Relaxed structures: P-3m1 SrMg2As2(0001) on Pmn21 Cu2CdSiSe4(010)

6 cells of SrMg2As2(0001) on 2 of Cu2CdSiSe4(010), with [1-100] along [100]; the film is strained by +4.8% and −0.7% in the plane and −1.0% along its normal. The learned potential PET-MAD placed the film on the substrate, for up to three pairs of terminations. DFT then relaxed up to 6 Å on each side of the interface, with the rest of the substrate held and the rest of the film rigid, and the same atoms of each slab alone.

The interface (36 As, 16 Cd, 32 Cu, 36 Mg, 64 Se, 16 Si and 18 Sr atoms), relaxed in r2SCAN+rVV10:
218
Lattice="0 7.9889 0 -13.1128 0 0 0 0 60.48" pbc="T T F"
Se -7.396 2.194 6.607
Se -0.84 2.194 6.607
Se -7.393 5.81 6.612
Se -0.837 5.81 6.612
Cu -9.556 2.037 7.445
Cu -3 2.037 7.445
Se -10.867 3.993 7.436
Se -4.311 3.993 7.436
Cu -9.558 5.947 7.451
Cu -3.002 5.947 7.451
Si -6.614 4 7.763
Si -0.057 4 7.763
Cd -6.699 0.011 7.948
Cd -0.143 0.011 7.948
Se -10.552 -0.001 8.046
Se -3.996 -0.001 8.046
Cd -9.869 3.994 9.942
Cd -3.313 3.994 9.942
Se -7.203 3.996 9.998
Se -0.646 3.996 9.998
Si -9.88 0.001 10.229
Si -3.323 0.001 10.229
Se -7.596 0 10.43
Se -1.04 0 10.43
Cu -6.556 2.005 11.181
Cu 0 2.005 11.181
Cu -6.556 5.984 11.181
Cu 0 5.984 11.181
Se -10.726 1.82 11.31
Se -4.169 1.82 11.31
Se -10.726 6.169 11.31
Se -4.169 6.169 11.31
Se -7.448 2.175 13.434
Se -0.891 2.175 13.434
Se -7.448 5.814 13.434
Se -0.891 5.814 13.434
Cu -9.835 1.989 13.563
Cu -3.278 1.989 13.563
Cu -9.835 6 13.563
Cu -3.278 6 13.563
Se -10.873 3.994 14.355
Se -4.316 3.994 14.355
Si -6.609 3.994 14.555
Si -0.053 3.994 14.555
Se -10.487 0 14.748
Cd -6.58 0 14.727
Se -3.93 0 14.748
Cd -0.023 0 14.727
Cd -9.858 3.994 16.792
Se -7.209 3.994 16.77
Cd -3.301 3.994 16.792
Se -0.652 3.994 16.77
Si -9.887 0 16.963
Si -3.331 0 16.963
Se -7.594 0 17.164
Se -1.038 0 17.164
Cu -6.556 2.005 17.956
Cu 0 2.005 17.956
Cu -6.556 5.984 17.956
Cu 0 5.984 17.956
Se -10.726 1.82 18.085
Se -4.169 1.82 18.085
Se -10.726 6.169 18.085
Se -4.169 6.169 18.085
Se -7.448 2.175 20.209
Se -0.891 2.175 20.209
Se -7.448 5.814 20.209
Se -0.891 5.814 20.209
Cu -9.835 1.989 20.338
Cu -3.278 1.989 20.338
Cu -9.835 6 20.338
Cu -3.278 6 20.338
Se -10.873 3.994 21.13
Se -4.316 3.994 21.13
Si -6.609 3.994 21.33
Si -0.053 3.994 21.33
Se -10.487 0 21.523
Cd -6.58 0 21.501
Se -3.93 0 21.523
Cd -0.023 0 21.501
Se -7.209 3.994 23.545
Se -0.652 3.994 23.545
Cd -9.858 3.994 23.567
Cd -3.301 3.994 23.567
Si -9.887 0 23.738
Si -3.331 0 23.738
Se -7.594 0 23.938
Se -1.038 0 23.938
Cu -6.556 2.005 24.73
Cu 0 2.005 24.73
Cu -6.556 5.984 24.73
Cu 0 5.984 24.73
Se -10.726 1.82 24.859
Se -4.169 1.82 24.859
Se -10.726 6.169 24.859
Se -4.169 6.169 24.859
Se -7.448 2.175 26.983
Se -0.891 2.175 26.983
Se -7.448 5.814 26.983
Se -0.891 5.814 26.983
Cu -9.837 1.939 27.114
Cu -3.271 1.99 27.111
Cu -9.831 5.952 27.1
Cu -3.278 6.059 27.119
Se -10.895 3.956 27.853
Se -4.304 4.017 27.857
Si -6.583 3.995 28.069
Si -0.067 3.989 28.125
Cd -13.006 0.016 28.169
Se -4.018 0.039 28.254
Se -10.383 7.931 28.327
Cd -6.685 0.009 28.406
Se -7.422 3.925 30.226
Cd -3.26 3.903 30.292
Se -0.63 3.952 30.329
Cd -10.096 4.139 30.341
Si -3.413 0.018 30.462
Se -1.14 7.56 30.53
Si -9.857 7.965 30.59
Cu -0.074 1.674 30.704
Se -7.602 0.255 30.904
Cu -6.68 6.111 30.858
Se -10.917 1.834 31.444
Se -4.352 6.105 31.383
Se -4.087 1.81 31.654
Se -10.729 6.224 31.767
Cu -6.731 4.123 32.436
Cu -0.464 0.078 32.659
Mg -2.631 1.665 34.019
Mg -9.164 5.742 33.989
Mg -6.84 1.459 34.059
Mg -11.126 1.666 34.109
Mg -4.549 5.756 34.057
Mg -0.274 5.516 34.153
As -6.85 4.281 34.658
As -2.479 4.267 34.78
As -9.023 0.287 34.901
As -0.296 0.302 34.865
As -11.212 4.262 34.871
As -4.683 0.275 34.984
Sr -9.052 2.922 36.754
Sr -4.633 2.926 36.757
Sr -0.305 2.985 36.768
Sr -11.175 6.913 36.787
Sr -2.514 6.918 36.786
Sr -6.86 6.98 36.784
As -11.226 1.613 38.666
As -6.848 1.633 38.675
As -2.47 1.616 38.672
As -9.023 5.6 38.67
As -4.673 5.599 38.668
As -0.292 5.62 38.673
Mg -9.034 0.259 39.475
Mg -4.663 0.259 39.475
Mg -0.292 0.259 39.475
Mg -11.219 4.254 39.475
Mg -6.848 4.254 39.475
Mg -2.478 4.254 39.475
Mg -11.219 1.62 41.366
Mg -6.848 1.62 41.366
Mg -2.478 1.62 41.366
Mg -9.034 5.614 41.366
Mg -4.663 5.614 41.366
Mg -0.292 5.614 41.366
As -9.034 0.267 42.166
As -4.663 0.267 42.166
As -0.292 0.267 42.166
As -11.22 4.261 42.166
As -6.849 4.261 42.166
As -2.478 4.261 42.166
Sr -9.034 2.937 44.079
Sr -4.663 2.937 44.079
Sr -0.292 2.937 44.079
Sr -11.22 6.931 44.079
Sr -6.849 6.931 44.079
Sr -2.478 6.931 44.079
As -11.219 1.612 45.991
As -6.849 1.612 45.991
As -2.478 1.612 45.991
As -9.034 5.607 45.991
As -4.663 5.607 45.991
As -0.292 5.607 45.991
Mg -9.034 0.259 46.79
Mg -4.663 0.259 46.79
Mg -0.292 0.259 46.79
Mg -11.219 4.254 46.79
Mg -6.848 4.254 46.79
Mg -2.478 4.254 46.79
Mg -11.219 1.62 48.682
Mg -6.848 1.62 48.682
Mg -2.478 1.62 48.682
Mg -9.034 5.614 48.682
Mg -4.663 5.614 48.682
Mg -0.292 5.614 48.682
As -9.034 0.267 49.481
As -4.663 0.267 49.481
As -0.292 0.267 49.481
As -11.22 4.261 49.481
As -6.849 4.261 49.481
As -2.478 4.261 49.481
Sr -9.035 2.939 51.372
Sr -4.664 2.939 51.372
Sr -0.293 2.939 51.372
Sr -11.221 6.934 51.372
Sr -6.85 6.934 51.372
Sr -2.479 6.934 51.372
As -11.223 1.643 53.359
As -6.852 1.643 53.359
As -2.481 1.643 53.359
As -9.037 5.637 53.359
As -4.666 5.637 53.359
As -0.295 5.637 53.359
Mg -9.038 0.287 53.915
Mg -4.667 0.287 53.915
Mg -0.296 0.287 53.915
Mg -11.223 4.281 53.915
Mg -6.853 4.281 53.915
Mg -2.482 4.281 53.915

The strained slab of P-3m1 SrMg2As2(0001) alone (36 As, 36 Mg and 18 Sr atoms), relaxed in r2SCAN+rVV10:
90
Lattice="0 7.9889 0 -13.1128 0 0 0 0 33.6" pbc="T T F"
Mg -11.219 1.604 6.964
Mg -6.848 1.604 6.964
Mg -2.477 1.604 6.964
Mg -9.033 5.599 6.964
Mg -4.662 5.599 6.964
Mg -0.291 5.599 6.964
As -9.033 0.245 7.515
As -4.662 0.245 7.515
As -0.291 0.245 7.515
As -11.218 4.239 7.515
As -6.847 4.239 7.515
As -2.477 4.239 7.515
Sr -9.031 2.943 9.504
Sr -4.66 2.943 9.504
Sr -0.289 2.943 9.504
Sr -11.217 6.938 9.504
Sr -6.846 6.938 9.504
Sr -2.475 6.938 9.504
As -11.216 1.62 11.394
As -6.845 1.62 11.394
As -2.474 1.62 11.394
As -9.03 5.614 11.394
As -4.659 5.614 11.394
As -0.288 5.614 11.394
Mg -9.029 0.265 12.195
Mg -4.658 0.265 12.195
Mg -0.287 0.265 12.195
Mg -11.214 4.26 12.195
Mg -6.843 4.26 12.195
Mg -2.473 4.26 12.195
Mg -11.214 1.625 14.087
Mg -6.843 1.625 14.087
Mg -2.473 1.625 14.087
Mg -9.029 5.62 14.087
Mg -4.658 5.62 14.087
Mg -0.287 5.62 14.087
As -9.029 0.272 14.886
As -4.658 0.272 14.886
As -0.287 0.272 14.886
As -11.215 4.267 14.886
As -6.844 4.267 14.886
As -2.473 4.267 14.886
Sr -9.029 2.942 16.799
Sr -4.658 2.942 16.799
Sr -0.287 2.942 16.799
Sr -11.215 6.937 16.799
Sr -6.844 6.937 16.799
Sr -2.473 6.937 16.799
As -11.214 1.618 18.712
As -6.844 1.618 18.712
As -2.473 1.618 18.712
As -9.029 5.612 18.712
As -4.658 5.612 18.712
As -0.287 5.612 18.712
Mg -9.029 0.265 19.511
Mg -4.658 0.265 19.511
Mg -0.287 0.265 19.511
Mg -11.214 4.26 19.511
Mg -6.843 4.26 19.511
Mg -2.473 4.26 19.511
Mg -11.214 1.625 21.403
Mg -6.843 1.625 21.403
Mg -2.473 1.625 21.403
Mg -9.029 5.62 21.403
Mg -4.658 5.62 21.403
Mg -0.287 5.62 21.403
As -9.029 0.272 22.202
As -4.658 0.272 22.202
As -0.287 0.272 22.202
As -11.215 4.267 22.202
As -6.844 4.267 22.202
As -2.473 4.267 22.202
Sr -9.03 2.945 24.093
Sr -4.659 2.945 24.093
Sr -0.288 2.945 24.093
Sr -11.216 6.939 24.093
Sr -6.845 6.939 24.093
Sr -2.474 6.939 24.093
As -11.218 1.649 26.08
As -6.847 1.649 26.08
As -2.476 1.649 26.08
As -9.032 5.643 26.08
As -4.661 5.643 26.08
As -0.29 5.643 26.08
Mg -9.033 0.292 26.636
Mg -4.662 0.292 26.636
Mg -0.291 0.292 26.636
Mg -11.219 4.287 26.636
Mg -6.848 4.287 26.636
Mg -2.477 4.287 26.636
